Relaxed surfaces of Ta3N (P6322)

Miller indices refer to the conventional cell with roughly a = 5.2 Å, c = 5.0 Å. A slab's termination, or an adsorbate's site, needn't be the most stable one. Unless it was free, the lattice is the bulk crystal's, which may come from another functional.

A (10-11) slab (16 N and 48 Ta atoms), relaxed in r2SCAN:
64
Lattice="5.2606 0 0 0 13.4109 0 0 0 28.2713" pbc="T T F"
Ta 1.013 12.081 7.725
Ta 0.908 1.187 8.217
Ta 3.24 7.684 8.539
Ta 4.234 10.51 8.546
N 2.695 2.061 8.748
Ta 1.756 3.942 8.73
N 5.09 8.642 8.768
Ta 3.522 0.098 9.008
Ta 0.704 6.804 9.244
N 2.6 11.595 9.19
N 0.041 4.803 9.317
Ta 1.591 9.651 9.443
Ta 4.401 2.875 9.564
Ta 3.55 5.539 10.167
Ta 1.001 12.484 10.322
Ta 1.713 1.897 10.834
Ta 4.408 8.687 10.87
Ta 3.617 11.328 11.221
Ta 0.982 4.665 11.353
Ta 1.849 7.506 11.724
Ta 4.312 0.716 11.799
N 2.722 5.579 12.172
N 0.011 12.231 12.213
Ta 3.664 3.62 12.423
Ta 1.067 10.373 12.464
N 2.71 1.707 12.722
N 0.187 8.413 12.704
Ta 4.46 6.507 12.971
Ta 1.702 13.224 13.062
Ta 1.059 2.638 13.659
Ta 3.735 9.285 13.67
Ta 1.795 5.451 14.114
Ta 4.425 12.085 14.157
Ta 3.689 1.487 14.612
Ta 1.105 8.251 14.602
Ta 4.332 4.312 15.209
Ta 1.83 11.029 15.3
N 0.079 2.418 15.549
N 2.817 9.123 15.567
Ta 1.033 0.505 15.848
Ta 3.697 7.163 15.807
N 2.641 5.305 16.058
N 0.091 11.957 16.1
Ta 1.681 3.409 16.472
Ta 4.479 10.03 16.547
Ta 3.612 12.871 16.918
Ta 0.987 6.208 17.05
Ta 4.344 2.228 17.437
Ta 1.777 8.849 17.402
Ta 3.632 5.052 17.949
Ta 0.92 11.997 18.104
Ta 1.77 1.251 18.707
Ta 4.222 7.885 18.828
Ta 3.334 10.732 19.027
N 2.672 12.733 18.955
N 5.23 5.941 19.081
Ta 0.891 4.027 19.264
Ta 4.386 0.183 19.541
N 0.064 2.064 19.524
N 2.46 8.894 19.503
Ta 1.604 7.026 19.725
Ta 0.61 9.852 19.732
Ta 3.538 2.938 20.054
Ta 3.643 5.455 20.546

A (10-11) slab (8 N and 24 Ta atoms), relaxed in r2SCAN with the first 14 atoms held:
32
Lattice="5.2606 0 0 2.6303 6.7054 0 0 0 27.7278" pbc="T T F"
Ta 6.148 4.655 11.336
Ta 4.373 0.761 11.921
N 2.63 5.544 12.186
Ta 3.486 3.61 12.464
N 2.63 1.676 12.743
Ta 4.373 6.46 13.008
Ta 6.148 2.566 13.592
Ta 7.036 5.415 14.136
Ta 3.518 1.559 14.679
Ta 4.373 4.371 15.264
N 5.261 2.449 15.528
Ta 0.855 0.515 15.807
N 2.63 5.286 16.086
Ta 1.743 3.364 16.351
Ta 3.998 5.079 7.692
Ta 0.794 0.977 8.308
Ta 1.71 3.773 8.635
N 2.581 1.905 8.761
Ta 3.421 0.019 9.12
N 5.267 4.765 9.352
Ta 4.325 2.817 9.521
Ta 3.52 5.645 10.276
Ta 1.773 1.847 10.84
Ta 6.067 6.211 16.832
Ta 4.305 2.233 17.402
Ta 3.382 5.323 18.084
Ta 1.561 1.295 18.662
N 5.134 6.082 18.893
Ta 5.866 4.093 18.966
Ta 4.173 0.305 19.495
N 5.083 2.193 19.512
Ta 3.217 3.166 19.738

A (11-21) slab (10 N and 30 Ta atoms), relaxed in r2SCAN with the first 16 atoms held:
40
Lattice="7.2029 0 0 1.4398 7.0575 0 0 0 25.5411" pbc="T T F"
N 0.6 2.45 11.132
Ta 6.314 1.259 12.089
Ta 4.393 3.587 12.118
Ta 2.496 5.935 12.089
N 4.201 1.47 12.292
Ta 2.088 1.705 12.466
Ta 7.37 4.034 12.495
Ta 5.425 6.415 12.495
N 3.96 5.195 13.452
Ta 4.417 1.622 14.409
Ta 2.472 4.003 14.409
Ta 7.754 6.332 14.437
N 7.562 4.214 14.612
Ta 7.346 2.102 14.814
Ta 5.449 4.449 14.786
Ta 3.528 6.778 14.814
N 6.085 3.14 7.446
Ta 1.024 3.064 7.56
Ta 6.313 5.232 7.601
Ta 2.742 0.874 7.773
Ta 3.974 3.432 7.818
Ta 2.022 5.693 7.836
Ta 5.881 1.099 7.922
N 5.84 6.874 8.735
Ta 4.348 5.64 9.736
Ta 0.897 0.858 9.781
Ta 6.289 3.255 9.791
N 2.23 5.764 9.952
Ta 2.101 3.614 10.099
Ta 7.34 6.008 10.142
Ta 4.049 1.308 10.191
N 5.828 0.89 15.823
Ta 5.722 6.737 16.619
Ta 5.162 2.688 16.816
Ta 7.67 4.324 16.802
Ta 0.166 0.006 16.878
Ta 2.347 1.988 16.855
Ta 3.314 4.776 17.103
N 3.7 6.893 17.138
N 1.924 3.598 17.937

A (10-10) slab (6 N and 18 Ta atoms), relaxed in r2SCAN:
24
Lattice="4.9201 0 0 0 5.2606 0 0 0 27.086" pbc="T T F"
N 1.23 2.63 7.539
Ta 2.315 0.915 7.685
Ta 0.145 4.346 7.685
Ta 4.865 1.717 8.929
Ta 2.515 3.544 8.929
Ta 2.447 0.917 10.511
N 3.69 2.63 10.521
Ta 0.013 4.343 10.511
N 1.23 0 12.031
Ta 4.918 1.728 12.008
Ta 2.462 3.533 12.008
Ta 2.46 0.876 13.543
Ta 0 4.384 13.543
N 3.69 0 15.055
Ta 0.002 1.728 15.078
Ta 2.458 3.533 15.078
Ta 2.473 0.917 16.575
N 1.23 2.63 16.565
Ta 4.907 4.343 16.575
Ta 0.055 1.717 18.157
Ta 2.405 3.544 18.157
Ta 2.605 0.915 19.401
Ta 4.775 4.346 19.401
N 3.69 2.63 19.547

A (0001) slab (12 N and 36 Ta atoms), relaxed in r2SCAN:
48
Lattice="5.2606 0 0 0 9.1116 0 0 0 29.6604" pbc="T T F"
N 5.17 3.04 7.768
Ta 0.811 1.531 8.715
Ta 0.859 4.527 8.664
Ta 0.971 7.591 8.728
Ta 3.478 3.112 8.797
Ta 3.47 6.189 8.781
Ta 3.428 8.986 8.799
N 2.591 1.507 9.904
N 0.028 6.086 9.919
Ta 4.318 1.545 11.122
Ta 1.686 2.998 11.124
Ta 4.419 4.568 11.108
Ta 1.779 6.083 11.137
Ta 1.78 0.007 11.18
Ta 4.433 7.572 11.168
N 5.223 3.032 12.366
N 2.659 7.589 12.365
Ta 0.853 1.519 13.591
Ta 3.472 3.028 13.578
Ta 0.846 4.552 13.578
Ta 3.544 6.097 13.608
Ta 0.922 7.557 13.61
Ta 3.498 9.108 13.613
N 2.606 1.514 14.815
N 0.024 6.07 14.845
Ta 4.393 4.552 16.047
Ta 4.347 1.541 16.053
Ta 1.708 3.001 16.05
Ta 1.777 6.075 16.069
Ta 4.419 7.584 16.082
Ta 1.784 9.108 16.083
N 5.232 3.033 17.295
N 2.668 7.587 17.294
Ta 0.851 1.527 18.523
Ta 3.458 3.016 18.493
Ta 0.85 4.563 18.48
Ta 3.573 6.1 18.538
Ta 0.944 7.554 18.536
Ta 3.472 0.012 18.552
N 2.602 1.53 19.742
N 0.039 6.063 19.756
Ta 4.421 1.634 20.88
Ta 1.659 3.035 20.932
Ta 4.463 4.43 20.862
Ta 1.819 6.087 20.946
Ta 4.413 7.668 20.863
Ta 1.772 9.083 20.996
N 2.721 7.596 21.892

A (20-21) slab (20 N and 60 Ta atoms), relaxed in r2SCAN:
80
Lattice="5.2606 0 0 0 21.6874 0 0 0 25.2355" pbc="T T F"
Ta 3.487 21.672 7.841
Ta 1.518 7.876 7.953
Ta 4.226 18.768 8.036
N 5.17 8.964 8.183
N 2.544 19.931 8.286
N 5.211 17.013 8.538
Ta 1.613 2.076 8.616
Ta 0.673 5.001 8.591
N 2.441 6.141 8.601
Ta 3.437 15.859 8.598
Ta 4.572 12.909 8.711
Ta 3.668 10.087 8.827
Ta 0.776 20.892 8.881
Ta 4.184 7.252 9.072
Ta 1.644 18.147 9.086
Ta 0.829 15.371 9.538
Ta 3.31 4.494 9.591
Ta 4.389 1.558 9.87
Ta 2.062 12.518 9.891
Ta 0.97 9.605 10.007
N 2.65 2.665 10.37
N 0.203 13.49 10.422
Ta 3.437 20.385 10.391
Ta 1.562 6.776 10.572
N 2.77 10.656 10.636
Ta 4.458 17.603 10.586
N 5.255 21.503 10.763
Ta 3.679 14.581 10.95
Ta 0.858 3.709 11.002
Ta 1.799 0.894 11.177
Ta 4.638 11.666 11.315
Ta 3.564 8.823 11.437
Ta 0.913 19.778 11.629
Ta 4.248 5.953 11.861
Ta 1.902 16.907 11.852
Ta 1.037 14.051 12.241
Ta 3.496 3.056 12.322
N 2.56 7.192 12.411
N 0.135 17.961 12.455
Ta 1.952 11.066 12.555
Ta 4.582 0.414 12.68
N 5.19 4.289 12.825
N 2.766 15.207 12.78
Ta 0.866 8.425 12.913
Ta 3.668 19.117 12.995
Ta 1.618 5.527 13.375
Ta 4.532 16.261 13.384
Ta 3.543 13.39 13.606
Ta 0.934 2.658 13.798
Ta 2.008 21.502 13.92
Ta 4.429 10.586 14.058
Ta 3.488 7.771 14.234
Ta 1.049 18.587 14.286
N 2.625 11.665 14.472
N 0.14 0.825 14.6
Ta 1.828 15.565 14.649
Ta 4.192 4.705 14.664
Ta 0.807 12.783 14.844
N 2.833 19.678 14.813
N 0.02 8.815 14.865
Ta 3.6 1.876 15.229
Ta 4.693 20.65 15.344
Ta 1.758 9.923 15.365
Ta 0.68 6.987 15.644
Ta 3.459 17.797 15.697
Ta 4.274 15.02 16.149
Ta 1.554 4.228 16.164
Ta 1.038 1.394 16.408
Ta 3.406 12.276 16.355
Ta 1.941 20.259 16.525
N 5.071 5.339 16.635
Ta 3.303 6.479 16.644
Ta 4.243 9.405 16.62
Ta 0.807 17.309 16.638
N 2.58 16.155 16.698
N 5.175 13.237 16.95
N 2.54 2.517 17.053
Ta 1.596 14.4 17.199
Ta 4.148 3.605 17.283
Ta 0.857 11.496 17.394

A (11-22) slab (12 N and 36 Ta atoms), relaxed in r2SCAN:
48
Lattice="7.2029 0 0 0 9.1116 0 0 0 24.5117" pbc="T T F"
Ta 1.26 6.122 7.633
N 2.788 7.576 7.601
Ta 1.496 2.903 7.683
N 6.44 6.041 7.706
Ta 1.259 0.025 7.907
Ta 4.387 6.181 8.016
Ta 4.096 0.004 8.212
Ta 4.117 3.321 8.37
Ta 6.524 4.514 9.101
Ta 6.459 7.646 9.116
Ta 6.493 1.587 9.291
N 4.385 1.551 9.566
N 0.798 3.05 9.648
Ta 2.216 4.584 9.881
Ta 2.431 7.526 9.851
Ta 2.291 1.566 9.984
Ta 4.696 5.94 10.92
Ta 4.637 9.067 11.065
Ta 4.607 2.917 11.197
N 6.126 7.547 11.21
N 2.592 6.026 11.384
Ta 0.441 6.083 11.556
Ta 0.394 9.106 11.592
Ta 0.322 3.035 11.708
Ta 2.798 7.591 12.804
Ta 2.726 4.55 12.92
Ta 2.68 1.527 12.956
N 0.528 1.47 13.127
N 4.197 2.992 13.301
Ta 5.717 7.473 13.315
Ta 5.687 4.511 13.447
Ta 5.628 1.384 13.592
Ta 0.83 6.121 14.528
Ta 0.904 0.028 14.63
Ta 0.689 2.971 14.66
N 5.939 6.107 14.946
N 2.323 7.606 14.864
Ta 3.83 6.143 15.22
Ta 3.865 3.09 15.395
Ta 3.799 9.07 15.411
Ta 6.206 7.877 16.141
Ta 6.227 4.56 16.3
Ta 5.937 1.625 16.496
Ta 1.862 4.581 16.605
N 3.883 1.485 16.806
Ta 1.624 7.459 16.829
Ta 1.86 1.566 16.878
N 0.332 3.02 16.911

A (11-20) slab (16 N and 48 Ta atoms), relaxed in r2SCAN:
64
Lattice="4.9201 0 0 0 18.2231 0 0 0 25.4211" pbc="T T F"
N 3.863 1.445 7.654
N 1.057 7.667 7.654
Ta 4.765 3.018 8.442
Ta 0.155 6.093 8.442
Ta 4.782 12.152 8.621
Ta 0.138 15.183 8.621
Ta 0.155 9.129 8.716
Ta 4.765 18.206 8.716
Ta 2.357 1.551 8.975
Ta 2.564 7.561 8.975
Ta 2.46 4.556 9.246
Ta 2.502 10.671 9.287
Ta 2.46 13.667 9.294
Ta 2.418 16.664 9.287
N 1.203 3.062 10.06
N 3.717 6.05 10.06
N 1.235 12.176 10.149
N 3.685 15.159 10.149
Ta 0.091 1.531 11.04
Ta 0 4.556 11.035
Ta 4.829 7.581 11.04
Ta 0.088 10.663 11.137
Ta 4.832 16.671 11.137
Ta 0 13.667 11.173
Ta 2.522 2.989 11.706
Ta 2.398 6.123 11.706
Ta 2.485 9.118 11.702
Ta 2.435 18.217 11.702
Ta 2.504 12.131 11.842
Ta 2.416 15.204 11.842
N 3.698 1.468 12.661
N 1.222 7.644 12.661
N 3.682 10.579 12.76
N 1.238 16.756 12.76
Ta 4.876 3.02 13.579
Ta 0.044 6.092 13.579
Ta 4.895 0.006 13.719
Ta 0.025 9.105 13.719
Ta 4.858 12.101 13.715
Ta 0.062 15.234 13.715
Ta 2.46 4.556 14.249
Ta 2.372 1.552 14.284
Ta 2.548 7.56 14.284
Ta 2.369 10.642 14.382
Ta 2.46 13.667 14.386
Ta 2.551 16.693 14.382
N 1.225 3.064 15.272
N 3.695 6.047 15.272
N 1.257 12.173 15.361
N 3.663 15.161 15.361
Ta 4.878 1.559 16.134
Ta 0 4.556 16.127
Ta 0.042 7.552 16.134
Ta 0 13.667 16.175
Ta 0.103 10.662 16.447
Ta 4.817 16.672 16.447
Ta 2.305 0.017 16.705
Ta 2.615 9.095 16.705
Ta 2.598 3.04 16.8
Ta 2.322 6.071 16.8
Ta 2.615 12.13 16.979
Ta 2.305 15.205 16.979
N 3.517 10.556 17.767
N 1.403 16.778 17.767

A (21-31) slab (14 N and 42 Ta atoms), relaxed in r2SCAN with the first 22 atoms held:
56
Lattice="7.2029 0 0 -2.4022 10.0726 0 0 0 25.9927" pbc="T T F"
Ta 2.088 5.632 10.965
Ta 1.032 2.838 11.209
N 6.122 3.09 11.358
Ta 4.009 3.359 11.473
N -1.321 6.982 11.629
Ta 2.977 0.521 11.757
Ta 5.906 1.081 12.042
Ta 2.472 8.316 12.326
Ta -1.754 8.837 12.59
Ta 4.393 6.043 12.834
N 2.28 6.295 12.983
Ta 0.167 6.564 13.099
N 4.442 0.114 13.254
Ta -0.865 3.726 13.383
Ta 2.064 4.286 13.667
Ta 1.032 1.448 13.951
Ta 4.009 1.969 14.215
Ta 0.551 9.248 14.46
N -1.562 9.5 14.608
Ta 3.528 9.769 14.724
N 0.6 3.319 14.879
Ta 2.496 6.931 15.008
Ta 4.391 8.907 7.645
Ta 0.146 9.147 7.829
N 4.189 6.807 7.909
Ta -0.887 6.734 8.011
Ta 2.096 7.116 8.215
N 6.376 0.639 8.388
Ta 0.863 4.674 8.747
Ta 4.002 4.912 8.857
Ta 3.065 1.942 9.242
Ta 5.912 2.385 9.304
Ta 2.476 9.765 9.561
N 0.355 9.952 9.729
Ta 0.685 0.239 9.821
N 2.499 3.822 9.901
Ta 4.393 7.47 10.151
Ta 0.171 7.897 10.416
Ta -0.99 5.118 10.688
Ta -1.782 7.522 15.362
Ta 4.384 4.669 15.461
Ta 0.138 5.199 15.784
Ta 6.306 2.353 16.059
N 4.214 2.616 16.264
Ta 2.07 2.893 16.339
N 3.93 6.562 16.563
Ta 0.931 0.023 16.716
Ta 3.749 0.612 16.976
Ta 3.232 8.555 17.102
Ta 0.42 7.843 17.308
Ta 2.394 5.573 17.59
Ta 5.448 5.91 17.819
N 0.349 5.792 18.04
N -0.022 9.652 17.995
Ta 4.428 3.469 18.118
Ta 0.119 3.709 18.214

A (30-31) slab (16 N and 48 Ta atoms), relaxed in r2SCAN with the first 25 atoms held:
64
Lattice="5.2606 0 0 2.6303 15.4475 0 0 0 27.2161" pbc="T T F"
N 2.63 6.324 11.423
Ta 1.775 2.351 11.785
Ta 4.373 7.505 11.768
Ta 7.003 12.643 11.803
N 5.261 13.824 12.148
Ta 3.486 4.701 12.511
Ta 6.148 9.856 12.493
Ta 3.518 14.994 12.529
N 2.63 11.026 12.874
Ta 1.775 7.052 13.236
Ta 4.373 12.207 13.219
Ta 4.373 1.897 13.254
N 2.63 3.078 13.599
Ta 6.148 14.557 13.944
Ta 0.888 4.248 13.98
Ta 3.486 9.403 13.962
N 5.261 0.28 14.325
Ta 1.743 1.46 14.67
Ta 4.373 6.599 14.705
Ta 7.036 11.753 14.687
N 2.63 7.779 15.05
Ta 3.518 3.811 15.395
Ta 6.148 8.949 15.431
Ta 3.486 14.104 15.413
N 5.261 4.981 15.776
Ta 4.105 14.017 7.668
N 7.742 15.123 7.82
Ta 3.465 0.662 8.298
N 5.085 12.338 8.432
Ta 3.316 11.213 8.57
Ta 6.795 13.47 8.838
Ta 1.64 3.347 9.107
Ta 4.153 8.422 9.06
N 5.233 4.414 9.261
Ta 0.795 0.489 9.58
Ta 5.957 10.821 9.639
Ta 3.633 5.537 9.704
N 2.559 1.626 9.929
Ta 4.317 2.789 10.249
Ta 1.794 7.987 10.365
Ta 4.303 13.186 10.359
N 5.272 9.107 10.685
Ta 0.896 5.188 11.015
Ta 3.448 0.014 11.067
Ta 3.491 10.254 11.11
Ta 4.342 0.936 16.118
Ta 1.742 6.148 16.141
Ta 4.397 11.294 16.11
N 2.613 12.478 16.476
Ta 0.739 3.273 16.839
Ta 6.049 13.629 16.774
Ta 3.527 8.483 16.863
N 5.27 9.632 17.311
Ta 4.294 5.792 17.476
Ta 7.019 10.842 17.542
Ta 1.599 0.557 17.677
Ta 3.383 2.873 17.959
N 5.167 1.758 18.055
Ta 6.22 7.908 18.072
Ta 3.431 13.282 18.273
Ta 4.199 0.094 18.805
N 5.161 14.345 18.758
Ta 4.325 10.653 18.861
Ta 6.147 12.68 19.44

A (21-30) slab (12 N and 36 Ta atoms), relaxed in r2SCAN:
48
Lattice="4.9201 0 0 0 13.9181 0 0 0 25.1893" pbc="T T F"
Ta 2.557 13.108 7.686
N 3.674 0.802 8
Ta 4.869 5.334 8.128
Ta 2.555 9.887 8.435
N 1.355 11.664 8.473
Ta 4.709 2.415 8.671
Ta 2.212 7.005 8.699
Ta 0.077 13.347 8.995
Ta 2.386 4.167 9.185
Ta 2.38 1.146 9.707
N 3.631 5.884 9.71
Ta 0.081 10.559 9.719
N 1.177 2.834 10.236
Ta 4.914 7.557 10.231
Ta 2.562 12.101 10.304
Ta 4.902 4.591 10.828
Ta 2.579 9.153 10.982
Ta 4.83 1.636 11.412
Ta 2.438 6.168 11.531
N 3.788 10.9 11.495
Ta 0.135 12.613 11.934
Ta 2.358 3.175 12.016
N 1.204 7.882 11.987
Ta 2.602 0.267 12.63
Ta 0.142 9.674 12.56
N 3.664 2.06 13.203
Ta 4.818 6.766 13.173
Ta 2.595 11.247 13.255
Ta 4.898 3.774 13.659
N 1.328 12.96 13.695
Ta 2.37 8.305 13.778
Ta 0.119 0.788 14.207
Ta 2.442 5.35 14.361
Ta 0.102 11.758 14.886
Ta 2.454 2.384 14.958
N 3.638 7.108 14.954
N 1.171 4.058 15.479
Ta 4.84 8.796 15.482
Ta 2.541 13.3 15.471
Ta 4.847 5.774 16.004
Ta 2.537 10.513 16.194
Ta 4.672 2.937 16.49
Ta 2.249 7.526 16.518
N 3.815 12.196 16.716
Ta 0.095 0.055 16.755
Ta 2.409 4.608 17.062
N 1.214 9.139 17.19
Ta 0.097 10.752 17.503

A (10-12) slab (10 N and 30 Ta atoms), relaxed in r2SCAN:
40
Lattice="5.2606 0 0 0 10.3551 0 0 0 25.0193" pbc="T T F"
Ta 1.971 6.446 7.748
N 2.515 8.412 7.848
Ta 0.703 1.2 7.9
Ta 4.492 5.23 8.249
Ta 3.338 10.277 8.267
N 2.565 1.892 8.458
Ta 1.738 3.816 8.868
Ta 0.845 9 8.886
Ta 4.267 2.519 9.52
Ta 3.561 7.674 9.595
N 0.027 4.417 9.985
Ta 0.899 6.363 10.344
Ta 1.711 1.223 10.447
N 0.018 8.276 10.731
Ta 3.537 4.997 11.046
Ta 4.391 10.197 10.992
Ta 0.938 3.699 11.714
Ta 1.78 8.88 11.763
N 2.686 0.419 12.171
Ta 3.606 2.338 12.51
Ta 4.438 7.515 12.51
N 2.686 4.256 12.848
Ta 0.938 0.977 13.305
Ta 1.78 6.151 13.256
Ta 4.391 4.833 14.027
Ta 3.537 10.034 13.973
N 0.018 6.755 14.289
Ta 1.711 3.453 14.573
Ta 0.899 8.667 14.676
N 0.027 0.258 15.034
Ta 3.561 7.356 15.425
Ta 4.267 2.157 15.499
Ta 0.845 6.031 16.133
Ta 1.738 0.86 16.152
N 2.565 2.784 16.561
Ta 3.338 4.753 16.752
Ta 4.492 9.8 16.77
Ta 0.703 3.475 17.119
N 2.515 6.618 17.171
Ta 1.971 8.584 17.271

A (10-13) slab (28 N and 84 Ta atoms), relaxed in r2SCAN:
112
Lattice="5.2606 0 0 0 29.052 0 0 0 25.7017" pbc="T T F"
N 0.329 2.642 7.729
Ta 1.234 28.143 7.77
N 2.375 16.837 7.947
Ta 3.77 5.648 8.095
Ta 1.707 12.169 8.139
Ta 1.137 4.384 8.244
Ta 0.345 19.854 8.243
Ta 4.612 26.348 8.319
Ta 3.022 18.682 8.387
Ta 4.501 10.738 8.455
Ta 3.876 2.91 8.682
Ta 0.585 17.162 8.728
Ta 1.868 25.184 8.661
N 0.33 6.264 8.841
N 2.201 20.57 8.824
Ta 4.288 23.717 8.778
N 2.698 27.207 8.846
Ta 1.223 1.504 9.083
Ta 2.076 9.619 9.109
N 5.249 12.564 9.116
Ta 3.065 15.737 9.458
Ta 1.402 22.413 9.464
Ta 3.729 28.993 9.475
Ta 4.753 8.054 9.589
Ta 2.057 6.612 9.958
Ta 0.519 14.386 9.962
Ta 3.907 21.101 9.953
Ta 3.401 12.814 10.094
N 3.014 1.777 10.332
N 4.91 16.314 10.436
Ta 0.938 27.734 10.355
Ta 4.738 5.118 10.584
N 4.936 22.973 10.617
N 2.985 8.371 10.685
Ta 1.323 19.644 10.715
Ta 3.414 26.414 10.797
Ta 2.106 3.626 10.943
Ta 0.88 11.462 10.906
Ta 4.025 18.192 10.977
Ta 0.643 24.846 11.101
Ta 4.763 2.127 11.52
Ta 3.655 10.205 11.48
Ta 1.454 16.828 11.536
Ta 3.201 23.461 11.749
Ta 2.077 0.718 11.934
Ta 1.231 8.716 11.858
N 2.651 12.09 11.939
N 0.021 26.637 11.963
N 0.376 4.051 12.136
Ta 4.266 15.456 12.216
Ta 0.604 22.004 12.225
N 2.384 18.606 12.311
Ta 3.915 7.394 12.363
Ta 1.783 14.012 12.491
Ta 4.48 28.369 12.758
Ta 1.305 5.953 12.851
Ta 4.48 12.589 12.944
Ta 3.301 20.479 12.851
Ta 1.783 26.946 13.211
Ta 3.915 4.512 13.339
N 2.384 22.352 13.39
Ta 0.604 18.954 13.477
Ta 4.266 25.502 13.486
N 0.376 7.855 13.566
N 0.021 14.321 13.739
Ta 1.231 3.19 13.844
Ta 2.077 11.189 13.768
N 2.651 28.868 13.763
Ta 3.201 17.497 13.953
Ta 3.655 1.701 14.222
Ta 4.763 9.779 14.182
Ta 1.454 24.13 14.166
Ta 0.643 16.112 14.6
Ta 4.025 22.766 14.724
Ta 0.88 0.444 14.796
Ta 2.106 8.28 14.759
Ta 3.414 14.544 14.905
N 2.985 3.535 15.016
Ta 1.323 21.314 14.987
Ta 4.738 6.788 15.117
N 4.936 17.985 15.085
Ta 0.938 13.224 15.347
N 4.91 24.644 15.266
N 3.014 10.129 15.369
Ta 3.401 28.144 15.608
Ta 2.057 5.294 15.744
Ta 3.907 19.857 15.749
Ta 0.519 26.572 15.74
Ta 4.753 3.852 16.112
Ta 3.729 11.965 16.227
Ta 1.402 18.545 16.238
Ta 3.065 25.221 16.244
Ta 2.076 2.287 16.593
Ta 1.223 10.402 16.619
N 5.249 28.394 16.586
N 0.33 5.642 16.861
N 2.698 13.751 16.856
Ta 4.288 17.241 16.924
N 2.201 20.387 16.878
Ta 3.876 8.996 17.02
Ta 1.868 15.774 17.04
Ta 0.585 23.796 16.973
Ta 4.501 1.168 17.247
Ta 3.022 22.276 17.314
Ta 4.612 14.61 17.382
Ta 1.137 7.522 17.457
Ta 0.345 21.104 17.459
Ta 3.77 6.258 17.607
Ta 1.707 28.789 17.563
N 2.375 24.121 17.754
Ta 1.234 12.815 17.931
N 0.329 9.264 17.973
